Relaxed point defects in Mg12GeAs3N4 (Im-3m)

Each is one defect in a periodic cell, named by the atoms that it adds and removes. Nearby atoms may have rearranged, and its site needn't be the most stable one. Unless it was free, the lattice is the bulk crystal's, which may come from another functional.

One N vacancy (As12Ge4Mg48N15), relaxed in r2SCAN:
79
Lattice="-8.4241 -8.4241 0 -8.4241 0 8.4241 16.8482 16.8482 -16.8482" pbc="T T T"
Ge 8.479 8.479 -16.793
As 12.592 12.592 -16.809
Mg 14.757 14.757 -16.837
Mg 12.637 14.745 -14.729
N 14.742 14.742 -14.742
As 8.469 8.469 -12.676
As 8.464 12.592 -12.681
Ge 12.581 12.581 -12.691
Mg 6.303 6.303 -12.647
As 4.223 8.407 -12.625
Mg 10.539 10.539 -12.556
Mg 10.544 14.745 -12.636
N 2.105 2.105 -10.496
Mg 2.119 4.213 -10.527
Mg 4.201 6.303 -10.545
N 6.308 6.308 -10.54
Mg 6.332 8.428 -10.516
N 6.318 10.53 -10.53
Mg 8.421 10.513 -10.498
N 10.53 14.742 -10.53
Mg 8.435 14.757 -10.515
Mg 2.089 2.089 -8.416
As 4.223 4.223 -8.441
Mg 2.093 6.315 -8.425
Mg 6.332 6.332 -8.42
Ge 8.416 8.416 -8.432
As 4.172 8.469 -8.379
Mg 6.35 10.513 -8.427
As 8.413 12.653 -8.435
Mg -2.074 -0.003 -6.335
N -2.072 2.105 -6.319
Mg 0.008 2.089 -6.335
N 2.106 2.106 -6.318
Mg -2.103 4.213 -6.305
Mg 2.123 4.204 -6.301
Mg -0.001 6.315 -6.331
N 2.107 6.284 -6.317
Mg 4.215 6.286 -6.301
N 6.318 6.318 -6.318
Mg 2.097 8.344 -6.327
Mg 4.292 10.539 -6.309
As 4.167 8.464 -4.257
Ge -4.204 -4.204 -4.204
Mg -2.12 -2.12 -4.216
As -0.011 -0.011 -4.195
Mg -2.103 2.119 -4.211
Mg 2.123 2.123 -4.22
As -0.017 4.223 -4.201
Mg 2.123 6.286 -4.209
Mg -4.216 -2.12 -2.12
N -2.096 -2.096 -2.096
Mg -6.335 -0.003 -2.074
Mg -2.091 0.011 -2.091
Mg -4.211 2.119 -2.103
N -2.106 2.106 -2.106
Mg -0.001 2.093 -2.109
N 2.107 2.107 -2.14
Mg -2.121 4.201 -2.121
Mg 2.123 4.215 -2.138
Mg 0.004 6.332 -2.092
N 2.106 6.318 -2.106
Mg -6.327 -6.327 -0.08
As -8.379 -4.252 0.045
Mg -6.335 -2.074 -0.003
As -4.195 -0.011 -0.011
Mg -2.109 2.093 -0.001
Mg -8.504 -6.327 2.097
Mg -6.309 -4.132 2.115
Mg -8.427 -2.074 2.089
N -6.319 -2.072 2.105
Mg -6.335 0.008 2.089
Mg -2.109 -0.001 2.093
Mg -4.22 2.123 2.123
N -2.14 2.107 2.107
Mg -2.138 4.215 2.123
Mg -10.562 -6.301 4.215
Mg -12.633 -6.301 6.286
Mg -10.544 -4.216 6.304
Mg -6.331 -0.001 6.315
